Relaxed structures: C2/m BaBiO3(111) on P21/c As2Se3(010)

2 cells of BaBiO3(111) on 2 of As2Se3(010), with [01-1] along [100]; the film is strained by −0.9% and −1.4% in the plane and +1.2% along its normal. The learned potential PET-MAD placed the film on the substrate, for up to three pairs of terminations. DFT then relaxed up to 6 Å on each side of the interface, with the rest of the substrate held and the rest of the film rigid, and the same atoms of each slab alone.

The interface (40 As, 32 Ba, 32 Bi, 96 O and 60 Se atoms), relaxed in r2SCAN+rVV10:
260
Lattice="8.6126 0 0 -0.1093 12.1222 0 0 0 64" pbc="T T F"
Se 2.314 10.37 7.704
Se 6.62 10.37 7.704
Se 2.379 4.961 7.859
Se 6.686 4.961 7.859
As 3.853 12.05 8.553
As 8.16 12.05 8.553
As 3.94 3.297 8.695
As 8.246 3.297 8.695
Se 0.331 7.639 8.752
Se 4.638 7.639 8.752
Se 2.532 1.573 9.692
Se 6.838 1.573 9.692
As 1.745 9.346 9.787
As 6.052 9.346 9.787
As 1.745 6.024 9.905
As 6.051 6.024 9.905
Se 0.171 11.004 10.611
Se 4.478 11.004 10.611
Se 0.216 4.325 10.788
Se 4.523 4.325 10.788
Se 4.123 7.921 12.688
Se 8.43 7.921 12.688
Se 4.177 1.185 12.973
Se 8.484 1.185 12.973
As 2.615 6.195 13.535
As 6.922 6.195 13.535
As 2.608 2.859 13.754
As 6.914 2.859 13.754
Se 1.806 10.65 13.8
Se 6.112 10.65 13.8
Se 4.013 4.589 14.76
Se 8.32 4.589 14.76
As 0.4 8.92 14.807
As 4.707 8.92 14.807
As 0.517 0.134 15.025
As 4.823 0.134 15.025
Se 1.97 7.246 15.588
Se 6.276 7.246 15.588
Se 2.025 1.86 15.873
Se 6.331 1.86 15.873
Se 2.172 10.262 17.679
Se 6.478 10.262 17.679
Se 2.227 4.877 17.963
Se 6.534 4.877 17.963
As 3.68 11.988 18.526
As 7.987 11.988 18.526
As 3.797 3.203 18.744
As 8.103 3.203 18.744
Se 0.184 7.533 18.791
Se 4.49 7.533 18.791
Se 2.392 1.472 19.751
Se 6.698 1.472 19.751
As 1.589 9.264 19.798
As 5.895 9.264 19.798
As 1.582 5.927 20.016
As 5.888 5.927 20.016
Se 0.02 10.938 20.579
Se 4.326 10.938 20.579
Se 0.074 4.201 20.863
Se 4.38 4.201 20.863
Se 4.123 7.921 22.67
Se 8.43 7.921 22.67
Se 4.177 1.185 22.954
Se 8.484 1.185 22.954
As 2.615 6.195 23.517
As 6.922 6.195 23.517
As 2.608 2.859 23.735
As 6.914 2.859 23.735
Se 1.806 10.65 23.782
Se 6.112 10.65 23.782
Se 4.013 4.589 24.742
Se 8.32 4.589 24.742
As 0.4 8.92 24.789
As 4.707 8.92 24.789
As 0.517 0.134 25.007
As 4.823 0.134 25.007
Se 1.97 7.246 25.57
Se 6.276 7.246 25.57
Se 2.025 1.86 25.854
Se 6.331 1.86 25.854
Se 1.996 10.615 27.619
Se 6.387 4.722 27.779
Se 6.861 10.256 27.883
Se 2.531 5.022 28.062
As 3.741 0.053 28.463
As 7.978 3.197 28.623
As 0.039 11.796 28.66
As 4.293 3.47 28.81
Se 4.65 7.75 29.327
Se 0.359 7.539 29.419
Se 2.534 1.599 29.806
Se 6.643 1.437 29.932
As 6.086 9.532 30.037
As 1.725 5.722 30.199
As 6.339 6.169 30.432
As 2.071 9.143 30.439
Se 4.367 11.175 30.584
Se -0.027 4.113 30.752
Se 0.314 11.008 30.9
Se 4.637 4.385 30.987
O 6.788 1.686 31.657
O 6.466 6.795 32.091
O 2.23 8.535 32.05
O 2.49 2.801 32.746
Ba 4.615 1.656 33.375
Ba 0.26 1.82 33.364
Bi 6.658 4.743 33.537
Ba 0.089 7.701 33.498
Bi 2.404 4.695 33.575
Ba 4.372 7.748 33.555
Bi 2.302 10.831 33.569
Bi 6.685 10.818 33.575
O 0.242 4.756 33.779
O 4.534 11.12 33.943
O 4.528 5.047 34.025
O 0.188 10.299 33.962
O 6.456 9.022 34.719
O 2.08 0.43 34.768
O 6.78 2.95 34.806
O 2.196 6.638 34.801
O 7.047 0.029 35.233
O 6.865 6.128 35.225
O 2.534 9.606 35.297
O 2.36 3.744 35.458
O 4.655 1.617 36.231
O 4.529 7.671 36.389
Bi 2.429 1.796 36.531
Bi 6.709 1.757 36.562
Ba 0.238 4.805 36.579
Ba 4.541 4.811 36.634
Bi 2.361 7.834 36.58
Bi 6.611 7.827 36.564
Ba 0.29 10.879 36.578
Ba 4.521 10.896 36.571
O 0.105 7.923 36.734
O 0.165 1.837 36.838
O 6.5 3.43 37.841
O 6.445 9.492 37.841
O 2.59 6.028 37.97
O 2.535 12.089 37.97
O 6.529 0.518 38.283
O 6.474 6.58 38.283
O 2.616 3.116 38.412
O 2.561 9.177 38.412
O 0.307 4.745 39.343
O 0.253 10.806 39.343
Ba 0.253 1.786 39.657
Ba 4.556 1.758 39.707
Bi 2.378 4.8 39.684
Bi 6.685 4.802 39.684
Ba 0.198 7.847 39.657
Ba 4.502 7.819 39.707
Bi 2.323 10.861 39.684
Bi 6.63 10.863 39.684
O 4.448 4.832 40.018
O 4.394 10.893 40.018
O 2.19 0.422 40.954
O 2.135 6.483 40.954
O 6.893 3.019 41.083
O 6.838 9.08 41.083
O 2.164 3.571 41.397
O 2.11 9.632 41.397
O 6.918 0.107 41.525
O 6.864 6.168 41.525
O 4.61 1.736 42.456
O 4.556 7.798 42.456
Bi 2.375 1.793 42.797
Bi 6.68 1.791 42.797
Ba 0.192 4.81 42.82
Ba 4.501 4.838 42.77
Bi 2.321 7.854 42.797
Bi 6.626 7.852 42.797
Ba 0.137 10.871 42.82
Ba 4.446 10.899 42.77
O 0.139 1.823 43.131
O 0.084 7.884 43.131
O 6.438 3.474 44.067
O 6.383 9.535 44.067
O 2.583 0.01 44.196
O 2.528 6.071 44.196
O 6.467 0.562 44.51
O 6.413 6.623 44.51
O 2.554 3.159 44.638
O 2.499 9.22 44.638
O 0.246 4.789 45.569
O 0.191 10.85 45.569
Ba 0.191 1.829 45.884
Ba 4.495 1.801 45.933
Bi 2.316 4.843 45.91
Bi 6.623 4.845 45.91
Ba 0.136 7.89 45.884
Ba 4.44 7.862 45.933
Bi 2.261 10.904 45.91
Bi 6.569 10.906 45.91
O 4.387 4.876 46.244
O 4.332 10.937 46.244
O 2.128 0.465 47.18
O 2.074 6.526 47.18
O 6.831 3.062 47.309
O 6.776 9.123 47.309
O 2.103 3.614 47.623
O 2.048 9.675 47.623
O 6.857 0.15 47.751
O 6.802 6.211 47.751
O 4.549 1.78 48.682
O 4.494 7.841 48.682
Bi 2.314 1.836 49.023
Bi 6.619 1.834 49.023
Ba 0.13 4.854 49.046
Ba 4.439 4.881 48.997
Bi 2.259 7.897 49.023
Bi 6.564 7.895 49.023
Ba 0.076 10.915 49.046
Ba 4.385 10.942 48.997
O 0.077 1.867 49.357
O 0.022 7.928 49.357
O 6.376 3.517 50.293
O 6.322 9.578 50.293
O 2.521 0.053 50.422
O 2.467 6.114 50.422
O 6.406 0.605 50.736
O 6.351 6.666 50.736
O 2.492 3.202 50.864
O 2.438 9.264 50.864
O 0.212 4.925 51.82
O 0.157 10.986 51.82
Ba 0.259 1.845 52.1
Ba 4.396 1.808 52.13
Bi 6.578 4.853 52.117
Ba 0.205 7.907 52.1
Ba 4.341 7.869 52.13
Bi 6.523 10.914 52.117
Bi 2.282 4.868 52.156
Bi 2.228 10.929 52.156
O 4.357 4.886 52.417
O 4.303 10.947 52.417
O 6.71 2.83 53.286
O 6.656 8.891 53.286
O 2.213 0.595 53.384
O 2.158 6.656 53.384
O 2.073 3.583 53.752
O 2.019 9.644 53.752
O 6.664 5.937 54.222
O 6.61 11.998 54.222
O 4.541 1.58 54.949
O 4.486 7.641 54.949
Bi 6.621 1.799 55.073
Bi 6.567 7.86 55.073
Ba 4.389 4.643 55.184
Ba 4.334 10.704 55.184
O 0.072 1.626 55.309
Ba 0.142 4.629 55.336
O 0.018 7.687 55.309
Ba 0.087 10.69 55.336
Bi 2.307 1.474 55.372
Bi 2.252 7.535 55.372
O 2.299 5.68 56.22
O 2.245 11.741 56.22
O 6.51 3.422 56.269
O 6.456 9.483 56.269

The strained slab of C2/m BaBiO3(111) alone (32 Ba, 32 Bi and 96 O atoms), relaxed in r2SCAN+rVV10:
160
Lattice="8.6126 0 0 -0.1093 12.1222 0 0 0 38.4" pbc="T T F"
O 6.697 0.986 7.344
O 2.475 3.256 7.292
O 6.642 7.048 7.344
O 2.42 9.317 7.291
Bi 6.684 5.182 8.166
Bi 6.63 11.243 8.166
Ba 0.238 2.032 8.263
O 0.302 5.014 8.339
Ba 0.184 8.094 8.263
O 0.247 11.076 8.339
Ba 4.61 2.027 8.396
Ba 4.555 8.088 8.396
Bi 2.376 4.864 8.491
Bi 2.321 10.925 8.491
O 4.459 5.055 8.651
O 4.404 11.116 8.651
O 2.351 0.723 9.306
O 2.296 6.784 9.306
O 6.906 3.083 9.809
O 6.851 9.144 9.81
O 6.827 0.006 10.156
O 6.772 6.067 10.156
O 2.285 3.803 10.266
O 2.23 9.864 10.266
O 4.627 1.758 11.152
O 4.572 7.82 11.152
Bi 2.418 1.812 11.445
Bi 6.709 1.788 11.402
Ba 0.115 4.813 11.443
Ba 4.598 4.849 11.422
Bi 6.655 7.849 11.402
Bi 2.364 7.873 11.445
Ba 0.06 10.874 11.443
Ba 4.544 10.911 11.422
O 0.172 1.718 11.726
O 0.117 7.779 11.727
O 6.499 3.449 12.688
O 6.444 9.511 12.688
O 2.589 6.047 12.817
O 2.535 12.108 12.817
O 6.528 0.537 13.131
O 6.474 6.598 13.131
O 2.615 3.135 13.259
O 2.56 9.196 13.259
O 0.307 4.764 14.191
O 0.252 10.825 14.191
Ba 0.252 1.805 14.505
Bi 2.377 4.818 14.531
Bi 6.684 4.821 14.531
Ba 0.197 7.866 14.505
Bi 2.322 10.88 14.531
Bi 6.63 10.882 14.531
Ba 4.556 1.777 14.554
Ba 4.501 7.838 14.554
O 4.448 4.851 14.865
O 4.393 10.912 14.865
O 2.189 0.441 15.801
O 2.135 6.502 15.801
O 6.892 3.038 15.93
O 6.837 9.099 15.93
O 2.164 3.59 16.244
O 2.109 9.651 16.244
O 6.918 0.126 16.372
O 6.863 6.187 16.372
O 4.61 1.755 17.304
O 4.555 7.816 17.304
Bi 2.375 1.812 17.644
Bi 6.68 1.81 17.644
Ba 4.5 4.857 17.618
Bi 2.32 7.873 17.644
Bi 6.625 7.871 17.644
Ba 4.446 10.918 17.618
Ba 0.191 4.829 17.667
Ba 0.137 10.89 17.667
O 0.138 1.842 17.978
O 0.083 7.903 17.978
O 6.437 3.493 18.914
O 6.383 9.554 18.914
O 2.582 0.029 19.044
O 2.528 6.09 19.044
O 6.467 0.581 19.357
O 6.412 6.642 19.357
O 2.554 3.178 19.486
O 2.499 9.239 19.486
O 0.245 4.808 20.417
O 0.191 10.869 20.417
Ba 0.19 1.848 20.731
Ba 0.136 7.909 20.731
Ba 4.494 1.82 20.78
Bi 2.315 4.862 20.757
Bi 6.623 4.864 20.757
Ba 4.44 7.881 20.78
Bi 2.261 10.923 20.757
Bi 6.568 10.925 20.757
O 4.386 4.894 21.091
O 4.332 10.956 21.091
O 2.128 0.484 22.027
O 2.073 6.545 22.027
O 6.83 3.081 22.157
O 6.776 9.142 22.157
O 2.102 3.633 22.47
O 2.048 9.694 22.47
O 6.856 0.169 22.599
O 6.802 6.23 22.599
O 4.548 1.799 23.53
O 4.493 7.86 23.53
Ba 4.439 4.9 23.844
Ba 4.384 10.961 23.844
Bi 2.313 1.855 23.87
Bi 6.618 1.853 23.87
Ba 0.13 4.872 23.893
Bi 2.258 7.916 23.87
Bi 6.564 7.914 23.87
Ba 0.075 10.934 23.893
O 0.076 1.886 24.204
O 0.022 7.947 24.204
O 6.376 3.536 25.14
O 6.321 9.597 25.14
O 2.521 0.072 25.27
O 2.466 6.133 25.27
O 6.405 0.624 25.583
O 6.35 6.685 25.583
O 2.492 3.221 25.712
O 2.437 9.282 25.712
O 0.211 4.944 26.667
O 0.157 11.005 26.667
Ba 0.259 1.864 26.947
Ba 0.204 7.926 26.947
Ba 4.395 1.827 26.977
Bi 2.281 4.887 27.003
Bi 6.577 4.872 26.965
Ba 4.34 7.888 26.977
Bi 2.227 10.948 27.003
Bi 6.522 10.933 26.965
O 4.357 4.905 27.264
O 4.302 10.966 27.264
O 6.71 2.849 28.133
O 6.655 8.91 28.133
O 2.212 0.614 28.231
O 2.157 6.675 28.231
O 2.073 3.602 28.599
O 2.018 9.663 28.599
O 6.664 5.955 29.069
O 6.609 12.017 29.069
O 4.54 1.599 29.797
O 4.485 7.66 29.797
Bi 6.621 1.818 29.921
Bi 6.566 7.879 29.921
Ba 4.389 4.662 30.031
Ba 4.334 10.723 30.031
Bi 2.306 1.493 30.219
O 0.072 1.645 30.156
Ba 0.141 4.648 30.183
Bi 2.252 7.554 30.219
O 0.017 7.706 30.156
Ba 0.086 10.709 30.183
O 6.51 3.44 31.117
O 2.299 5.699 31.067
O 6.455 9.502 31.117
O 2.244 11.76 31.067

The interface (40 As, 32 Ba, 32 Bi, 96 O and 60 Se atoms), relaxed in r2SCAN+rVV10:
260
Lattice="8.6126 0 0 -0.1093 12.1222 0 0 0 64" pbc="T T F"
Se 2.314 10.37 7.467
Se 6.62 10.37 7.467
Se 2.379 4.961 7.623
Se 6.686 4.961 7.623
As 3.853 12.05 8.317
As 8.16 12.05 8.317
As 3.94 3.297 8.459
As 8.246 3.297 8.459
Se 0.331 7.639 8.516
Se 4.638 7.639 8.516
Se 2.532 1.573 9.456
Se 6.838 1.573 9.456
As 1.745 9.346 9.55
As 6.052 9.346 9.55
As 1.745 6.024 9.669
As 6.051 6.024 9.669
Se 0.171 11.004 10.375
Se 4.478 11.004 10.375
Se 0.216 4.325 10.551
Se 4.523 4.325 10.551
Se 4.123 7.921 12.451
Se 8.43 7.921 12.451
Se 4.177 1.185 12.736
Se 8.484 1.185 12.736
As 2.615 6.195 13.299
As 6.922 6.195 13.299
As 2.608 2.859 13.517
As 6.914 2.859 13.517
Se 1.806 10.65 13.564
Se 6.112 10.65 13.564
Se 4.013 4.589 14.524
Se 8.32 4.589 14.524
As 0.4 8.92 14.57
As 4.707 8.92 14.57
As 0.517 0.134 14.789
As 4.823 0.134 14.789
Se 1.97 7.246 15.351
Se 6.276 7.246 15.351
Se 2.025 1.86 15.636
Se 6.331 1.86 15.636
Se 2.172 10.262 17.442
Se 6.478 10.262 17.442
Se 2.227 4.877 17.727
Se 6.534 4.877 17.727
As 3.68 11.988 18.29
As 7.987 11.988 18.29
As 3.797 3.203 18.508
As 8.103 3.203 18.508
Se 0.184 7.533 18.555
Se 4.49 7.533 18.555
Se 2.392 1.472 19.515
Se 6.698 1.472 19.515
As 1.589 9.264 19.561
As 5.895 9.264 19.561
As 1.582 5.927 19.78
As 5.888 5.927 19.78
Se 0.02 10.938 20.342
Se 4.326 10.938 20.342
Se 0.074 4.201 20.627
Se 4.38 4.201 20.627
Se 4.123 7.921 22.433
Se 8.43 7.921 22.433
Se 4.177 1.185 22.718
Se 8.484 1.185 22.718
As 2.615 6.195 23.281
As 6.922 6.195 23.281
As 2.608 2.859 23.499
As 6.914 2.859 23.499
Se 1.806 10.65 23.546
Se 6.112 10.65 23.546
Se 4.013 4.589 24.506
Se 8.32 4.589 24.506
As 0.4 8.92 24.552
As 4.707 8.92 24.552
As 0.517 0.134 24.771
As 4.823 0.134 24.771
Se 1.97 7.246 25.333
Se 6.276 7.246 25.333
Se 2.025 1.86 25.618
Se 6.331 1.86 25.618
Se 1.675 10.4 27.507
Se 1.734 4.899 27.666
Se 6.292 10.169 27.688
Se 6.386 5.1 28.019
As 3.314 3.327 28.247
As 3.254 11.965 28.171
As 7.9 3.247 28.479
As 7.829 11.932 28.468
Se 4.066 7.588 29.012
Se 2.062 1.533 29.398
Se 6.429 1.546 29.552
As 5.56 9.385 29.832
Se 8.41 7.623 29.964
As 5.452 5.879 30.106
As 1.587 5.979 30.35
As 1.423 9.467 30.368
Se 4.008 11.117 30.431
Se 3.943 4.041 30.558
Se 8.305 4.274 30.699
Se 8.264 11.177 30.693
O 0.457 3.089 31.685
O 1.722 9.118 32.13
O 1.75 6.216 32.175
O 2.112 0.187 32.732
Ba 4.082 1.597 33.173
Ba 8.514 1.273 33.469
Bi 1.836 4.383 33.515
Ba 3.775 7.395 33.455
Ba 8.442 7.522 33.526
Bi 6.141 10.428 33.488
Bi 6.258 4.499 33.55
Bi 1.923 10.554 33.711
O 4.105 4.455 33.822
O 3.968 10.146 33.837
O 8.441 10.588 33.921
O 8.407 4.855 34.114
O 6.103 0.236 34.216
O 6.08 6.451 34.338
O 2.091 2.506 34.904
O 1.865 8.708 34.892
O 2.156 5.819 35.236
O 6.243 3.306 35.34
O 6.23 9.386 35.337
O 2.029 11.573 35.581
O 8.48 1.241 36.297
O 8.407 7.334 36.358
Bi 6.214 7.437 36.529
Bi 1.948 1.319 36.609
Bi 6.272 1.405 36.563
Ba 4.032 4.344 36.556
Ba 8.41 4.405 36.65
Bi 1.864 7.408 36.609
Ba 4.082 10.398 36.673
Ba 8.358 10.446 36.652
O 3.943 7.504 36.822
O 4.022 1.388 36.923
O 1.726 2.997 37.862
O 1.671 9.058 37.862
O 6.428 5.594 37.991
O 6.374 11.655 37.991
O 1.755 0.085 38.304
O 1.7 6.146 38.304
O 6.454 2.682 38.433
O 6.399 8.743 38.433
O 4.146 4.312 39.364
O 4.091 10.373 39.364
Ba 8.395 1.325 39.727
Ba 4.091 1.352 39.678
Bi 1.911 4.368 39.704
Bi 6.216 4.366 39.704
Ba 4.036 7.413 39.678
Ba 8.34 7.386 39.727
Bi 1.856 10.429 39.704
Bi 6.161 10.427 39.704
O 8.287 4.399 40.038
O 8.232 10.46 40.038
O 5.974 6.049 40.975
O 5.919 12.11 40.975
O 2.119 2.585 41.104
O 2.064 8.646 41.104
O 6.003 3.137 41.417
O 5.948 9.198 41.417
O 2.09 5.734 41.546
O 2.035 11.796 41.546
O 8.449 1.303 42.477
O 8.394 7.364 42.477
Bi 1.906 1.357 42.817
Bi 6.214 1.359 42.817
Ba 4.03 4.377 42.84
Ba 8.339 4.404 42.791
Bi 1.852 7.418 42.817
Bi 6.159 7.42 42.817
Ba 3.976 10.438 42.84
Ba 8.285 10.466 42.791
O 3.977 1.39 43.151
O 3.922 7.451 43.151
O 1.664 3.04 44.088
O 1.609 9.102 44.088
O 6.367 5.638 44.217
O 6.312 11.699 44.217
O 1.693 0.128 44.53
O 1.639 6.189 44.53
O 6.393 2.726 44.659
O 6.338 8.787 44.659
O 4.084 4.355 45.59
O 4.03 10.416 45.59
Ba 4.029 1.396 45.904
Bi 1.849 4.412 45.93
Bi 6.154 4.409 45.93
Ba 3.975 7.457 45.904
Bi 1.795 10.473 45.93
Bi 6.1 10.471 45.93
Ba 8.333 1.368 45.953
Ba 8.279 7.429 45.953
O 8.225 4.442 46.265
O 8.171 10.503 46.265
O 5.967 0.032 47.201
O 5.912 6.093 47.201
O 2.057 2.629 47.33
O 2.002 8.69 47.33
O 5.941 3.181 47.643
O 5.887 9.242 47.643
O 2.028 5.778 47.772
O 1.974 11.839 47.772
O 8.387 1.346 48.703
O 8.332 7.407 48.703
Bi 1.845 1.401 49.044
Bi 6.152 1.403 49.043
Ba 8.278 4.448 49.017
Bi 1.79 7.462 49.044
Bi 6.097 7.464 49.043
Ba 8.223 10.509 49.017
Ba 3.969 4.42 49.067
Ba 3.914 10.481 49.067
O 3.916 1.433 49.378
O 3.861 7.494 49.378
O 1.602 3.084 50.314
O 1.548 9.145 50.314
O 6.305 5.681 50.443
O 6.25 11.742 50.443
O 1.632 0.172 50.756
O 1.577 6.233 50.756
O 6.331 2.769 50.885
O 6.276 8.83 50.885
O 4.044 4.416 51.878
O 3.99 10.477 51.878
Bi 6.121 4.431 52.132
Bi 6.066 10.492 52.132
Ba 4.042 1.421 52.163
Ba 8.239 1.383 52.151
Bi 1.785 4.398 52.21
Ba 8.185 7.444 52.151
Ba 3.988 7.482 52.163
Bi 1.731 10.459 52.21
O 8.188 4.467 52.451
O 8.133 10.528 52.451
O 6 0.052 53.412
O 1.87 2.411 53.401
O 5.946 6.113 53.412
O 1.816 8.472 53.401
O 5.95 3.075 53.726
O 5.895 9.136 53.726
O 1.836 5.489 54.422
O 1.781 11.551 54.422
O 8.192 1.37 54.819
O 8.137 7.431 54.819
O 4.035 1.376 55.018
O 3.98 7.437 55.018
Bi 1.827 1.345 55.212
Bi 1.772 7.406 55.212
Bi 6.129 1.359 55.269
Ba 7.994 4.363 55.25
Bi 6.074 7.421 55.269
Ba 7.94 10.424 55.25
Ba 4.246 4.347 55.36
Ba 4.191 10.408 55.36
O 6.129 5.708 56.312
O 6.075 11.769 56.312
O 6.174 2.939 56.49
O 6.119 9 56.49

The strained slab of C2/m BaBiO3(111) alone (32 Ba, 32 Bi and 96 O atoms), relaxed in r2SCAN+rVV10:
160
Lattice="8.6126 0 0 -0.1093 12.1222 0 0 0 38.4" pbc="T T F"
O 1.929 2.856 7.075
O 1.873 8.916 7.074
O 1.921 0.087 7.276
O 1.868 6.148 7.275
Ba 3.782 7.479 8.248
Ba 0.057 1.438 8.346
Ba 3.836 1.417 8.251
Bi 1.93 4.427 8.293
Ba 0.003 7.498 8.346
Bi 1.874 10.488 8.293
Bi 6.223 4.433 8.359
Bi 6.169 10.494 8.36
O 4.02 4.495 8.607
O 3.965 10.556 8.606
O 8.471 4.358 8.74
O 8.416 10.418 8.742
O 6.261 0.294 9.105
O 6.206 6.356 9.105
O 2.108 2.722 9.851
O 2.055 8.783 9.851
O 6.165 3.37 10.167
O 1.988 5.737 10.171
O 6.11 9.431 10.168
O 1.934 11.799 10.171
O 8.466 1.347 11.142
O 8.411 7.408 11.142
Bi 1.926 1.363 11.447
Bi 6.268 1.411 11.383
Ba 3.989 4.39 11.413
Ba 8.425 4.414 11.415
Bi 1.872 7.424 11.447
Bi 6.213 7.472 11.383
Ba 3.934 10.451 11.413
Ba 8.37 10.475 11.416
O 4.006 1.34 11.686
O 3.951 7.401 11.687
O 1.719 3.022 12.689
O 1.665 9.083 12.689
O 6.422 5.619 12.818
O 6.367 11.68 12.818
O 1.749 0.11 13.131
O 1.694 6.171 13.131
O 6.448 2.707 13.26
O 6.393 8.768 13.26
O 4.14 4.337 14.191
O 4.085 10.398 14.191
Ba 4.085 1.377 14.505
Bi 1.905 4.393 14.531
Bi 6.21 4.391 14.531
Ba 4.03 7.438 14.505
Bi 1.85 10.454 14.531
Bi 6.155 10.452 14.531
Ba 8.389 1.349 14.554
Ba 8.334 7.411 14.554
O 8.281 4.424 14.865
O 8.226 10.485 14.865
O 6.022 0.013 15.802
O 5.968 6.074 15.802
O 2.112 2.61 15.931
O 2.058 8.671 15.931
O 5.997 3.162 16.244
O 5.942 9.223 16.244
O 2.084 5.76 16.373
O 2.029 11.821 16.373
O 8.443 1.328 17.304
O 8.388 7.389 17.304
Bi 1.9 1.382 17.644
Bi 6.207 1.384 17.644
Ba 8.333 4.429 17.618
Bi 1.845 7.443 17.644
Bi 6.153 7.445 17.644
Ba 8.278 10.491 17.618
Ba 4.024 4.402 17.667
Ba 3.97 10.463 17.667
O 3.971 1.415 17.979
O 3.916 7.476 17.979
O 1.658 3.066 18.915
O 1.603 9.127 18.915
O 6.361 5.663 19.044
O 6.306 11.724 19.044
O 1.687 0.153 19.357
O 1.632 6.214 19.357
O 6.386 2.751 19.486
O 6.332 8.812 19.486
O 4.078 4.38 20.417
O 4.024 10.441 20.417
Ba 4.023 1.421 20.731
Ba 3.969 7.482 20.731
Ba 8.327 1.393 20.78
Bi 1.843 4.437 20.757
Bi 6.148 4.434 20.757
Ba 8.272 7.454 20.78
Bi 1.788 10.498 20.757
Bi 6.094 10.496 20.757
O 8.219 4.467 21.091
O 8.164 10.528 21.091
O 5.961 0.057 22.028
O 5.906 6.118 22.028
O 2.051 2.654 22.157
O 1.996 8.715 22.157
O 5.935 3.206 22.47
O 5.881 9.267 22.47
O 2.022 5.803 22.599
O 1.967 11.864 22.599
O 8.381 1.371 23.53
O 8.326 7.432 23.53
Ba 8.271 4.473 23.844
Ba 8.217 10.534 23.844
Bi 1.838 1.426 23.87
Bi 6.146 1.428 23.87
Ba 3.963 4.445 23.893
Bi 1.784 7.487 23.87
Bi 6.091 7.489 23.87
Ba 3.908 10.506 23.893
O 3.909 1.458 24.205
O 3.855 7.519 24.205
O 1.596 3.109 25.141
O 1.542 9.17 25.141
O 6.299 5.706 25.27
O 6.244 11.767 25.27
O 1.625 0.197 25.583
O 1.571 6.258 25.583
O 6.325 2.794 25.712
O 6.27 8.855 25.712
O 4.038 4.441 26.705
O 3.984 10.502 26.705
Ba 4.036 1.446 26.99
Ba 8.233 1.408 26.978
Bi 1.779 4.423 27.037
Bi 6.115 4.456 26.959
Ba 3.981 7.507 26.99
Ba 8.178 7.469 26.978
Bi 1.724 10.484 27.037
Bi 6.06 10.517 26.959
O 8.182 4.492 27.278
O 8.127 10.553 27.278
O 5.994 0.077 28.239
O 1.864 2.436 28.227
O 5.94 6.138 28.239
O 1.81 8.497 28.227
O 5.944 3.1 28.553
O 5.889 9.161 28.553
O 1.83 5.514 29.249
O 1.775 11.576 29.249
O 8.186 1.395 29.646
O 8.131 7.456 29.646
O 4.028 1.401 29.845
O 3.974 7.462 29.845
Bi 1.821 1.37 30.039
Bi 1.766 7.431 30.039
Bi 6.122 1.384 30.096
Ba 7.988 4.388 30.077
Bi 6.068 7.446 30.096
Ba 7.933 10.449 30.077
Ba 4.24 4.372 30.187
Ba 4.185 10.433 30.187
O 6.123 5.733 31.139
O 6.068 11.794 31.139
O 6.168 2.964 31.317
O 6.113 9.025 31.317
